Relaxed surfaces of Ag2Se (P212121)

Miller indices refer to the conventional cell with roughly a = 4.4 Å, b = 7.0 Å, c = 7.6 Å. A slab's termination, or an adsorbate's site, needn't be the most stable one. Unless it was free, the lattice is the bulk crystal's, which may come from another functional.

A (101) slab (24 Ag and 12 Se atoms), relaxed in r2SCAN+rVV10 with the first 12 atoms held:
36
Lattice="7.0315 0 0 0 8.7519 0 0 0 25.0537" pbc="T T F"
Ag 5.417 2.317 11.028
Ag 2.68 3.84 11.064
Ag 1.615 6.629 11.137
Se 0.046 4.457 11.738
Se 3.47 1.185 12.388
Ag 4.351 7.399 12.452
Ag 0.835 2.073 12.602
Se 6.986 8.287 12.665
Se 3.562 5.014 13.315
Ag 5.131 2.843 13.917
Ag 6.196 5.631 13.989
Ag 1.901 7.154 14.026
Se 6.794 6.008 6.375
Ag 4.886 4.893 7.538
Ag 6.429 8.237 7.465
Ag 0.528 3.954 7.918
Ag 1.521 6.516 8.171
Se 3.085 3.459 8.533
Ag 4.126 1.098 8.784
Se 6.774 1.613 8.768
Se 3.551 7.356 9.418
Ag 1.731 0.659 10.181
Ag 6.19 7.844 10.197
Ag 5.03 5.198 10.303
Ag 1.514 4.274 14.751
Ag 5.247 0.06 14.872
Ag 2.674 1.627 14.857
Se 0.036 2.116 15.636
Se 3.258 7.858 16.286
Ag 0.611 8.374 16.27
Se 6.601 6.013 16.521
Ag 5.037 2.956 16.883
Ag 4.044 5.517 17.136
Ag 1.37 4.578 17.516
Ag 2.913 1.234 17.588
Se 3.278 3.463 18.679

A (001) slab (16 Ag and 8 Se atoms), relaxed in r2SCAN+rVV10:
24
Lattice="4.4435 0 0 0 7.0315 0 0 0 28.1992" pbc="T T F"
Se 3.995 3.45 6.98
Ag 2.743 5.449 7.927
Ag 1.721 2.821 8.214
Ag 3.912 1.148 8.435
Se 1.666 0.074 9.524
Ag 0.341 4.768 9.715
Se 2.688 3.515 10.947
Ag 0.113 1.651 11.272
Ag 3.057 6.166 11.722
Ag 0.825 4.348 12.666
Ag 2.316 1.886 13.131
Se 0.544 6.98 13.406
Se 3.899 3.465 14.793
Ag 2.128 5.402 15.068
Ag 3.618 0.832 15.533
Ag 1.387 2.651 16.478
Ag 4.331 5.167 16.928
Se 1.755 -0.001 17.252
Ag 4.103 1.253 18.484
Se 2.778 3.589 18.675
Ag 0.531 4.664 19.765
Ag 2.723 6.336 19.985
Ag 1.701 1.933 20.273
Se 0.449 6.966 21.219

A (111) slab (32 Ag and 16 Se atoms), relaxed in r2SCAN+rVV10 with the first 17 atoms held:
48
Lattice="8.3178 0 0 2.3737 8.4238 0 0 0 27.4289" pbc="T T F"
Ag 9.192 7.44 11.692
Ag 6.33 7.993 11.902
Se 7.481 5.445 12.073
Se 2.71 3.867 12.369
Ag 4.902 5.506 12.591
Ag 5.08 2.558 13.037
Se 3.244 7.695 13.139
Ag 7.941 3.059 13.351
Ag 2.333 1.496 13.505
Ag 9.565 5.499 13.924
Ag 6.996 0.436 14.313
Se 6.791 8.41 14.577
Ag 6.818 5.765 15.054
Ag 3.957 6.318 15.265
Se 5.107 3.77 15.435
Se 8.654 2.192 15.731
Ag 2.528 3.831 15.953
Se 8.961 3.686 7.558
Ag 2.991 4.462 7.905
Ag 0.388 1.233 8.137
Se 5.434 4.852 8.094
Se 10.23 7.295 8.276
Ag 5.818 0.145 9.145
Ag 5.621 7.078 9.161
Ag 6.984 3.149 9.333
Ag 8.265 5.737 9.424
Se 3.473 1.094 9.724
Ag 1.478 3.447 10.089
Ag 4.463 3.743 10.317
Ag 3.104 6.242 10.362
Ag 1.142 0.669 10.844
Se 6.945 1.644 11.388
Ag 2.888 1.076 16.462
Se 9.14 5.946 16.534
Ag 2.491 8.185 16.586
Ag 5.615 0.066 16.975
Ag 6.609 2.68 17.369
Ag 6.617 5.482 17.802
Se 4.138 6.752 18.148
Ag 2.315 4.881 18.609
Se 2.719 2.239 18.913
Ag 6.109 8.159 19.044
Ag 8.674 2.988 19.379
Ag 4.833 3.702 19.357
Ag 2.586 8.417 19.356
Se 6.162 0.887 19.495
Ag 8.45 6.698 19.617
Se 7.05 4.638 20.321
